Relaxed crystal structures

CoBrCl (Pna21), relaxed in r2SCAN+U:
{"group": "Pna2_1", "cell": {"a": 6.545, "b": 8.164, "c": 6.428}, "sites": [["Co", "4a", 0.0817, 0.1303, 0], ["Br", "4a", 0.0714, 0.1219, 0.3777], ["Cl", "4a", 0.0876, 0.6419, 0.3866]]}

CoThBr6 (R-3), relaxed in r2SCAN+U:
{"group": "R-3", "cell": {"a": 6.823, "c": 18.78}, "sites": [["Co", "3a", 0, 0, 0], ["Th", "3b", 0, 0, 0.5], ["Br", "18f", 0.3165, 0.3167, 0.0792]]}

K2CoI3Br (P21), relaxed in r2SCAN+U:
{"group": "P2_1", "cell": {"a": 7.979, "b": 8.104, "c": 9.952, "beta": 92.69}, "sites": [["Co", "2a", 0.7466, 0, 0.7476], ["K", "2a", 0.7334, 0.4919, 0.8447], ["K", "2a", 0.7806, 0.472, 0.3711], ["Br", "2a", 0.888, 0.2209, 0.6305], ["I", "2a", 0.6105, 0.7783, 0.5834], ["I", "2a", 0.9764, 0.8455, 0.8974], ["I", "2a", 0.506, 0.1312, 0.8831]]}

K2CoI2Br2 (P-4), relaxed in r2SCAN+U:
{"group": "P-4", "cell": {"a": 7.882, "c": 9.988}, "sites": [["Co", "1a", 0, 0, 0], ["Co", "1d", 0.5, 0.5, 0.5], ["K", "2g", 0, 0.5, 0.1336], ["K", "2g", 0, 0.5, 0.5927], ["I", "4h", 0.1383, 0.2433, 0.8581], ["Br", "4h", 0.3603, 0.7209, 0.6302]]}

CoZrI5Br (C2/m), relaxed in r2SCAN+U:
{"group": "C2/m", "cell": {"a": 13.417, "b": 10.12, "c": 14.584, "beta": 136.59}, "sites": [["Zr", "2a", 0, 0, 0], ["Zr", "2c", 0, 0, 0.5], ["Co", "4i", 0.0149, 0, 0.2591], ["I", "4i", 0.2993, 0, 0.1771], ["I", "8j", 0.0249, 0.206, 0.1578], ["I", "4i", 0.2345, 0, 0.5196], ["I", "4i", 0.7822, 0, 0.2058], ["Br", "4h", 0, 0.251, 0.5]]}

K2CoI3Br2 (P-4), relaxed in r2SCAN+U:
{"group": "P-4", "cell": {"a": 7.867, "c": 11.313}, "sites": [["Co", "1a", 0, 0, 0], ["Co", "1d", 0.5, 0.5, 0.5], ["K", "2g", 0, 0.5, 0.1558], ["K", "2g", 0, 0.5, 0.6099], ["I", "4h", 0.136, 0.2579, 0.8868], ["I", "2e", 0, 0, 0.3802], ["Br", "4h", 0.4062, 0.7347, 0.6205]]}
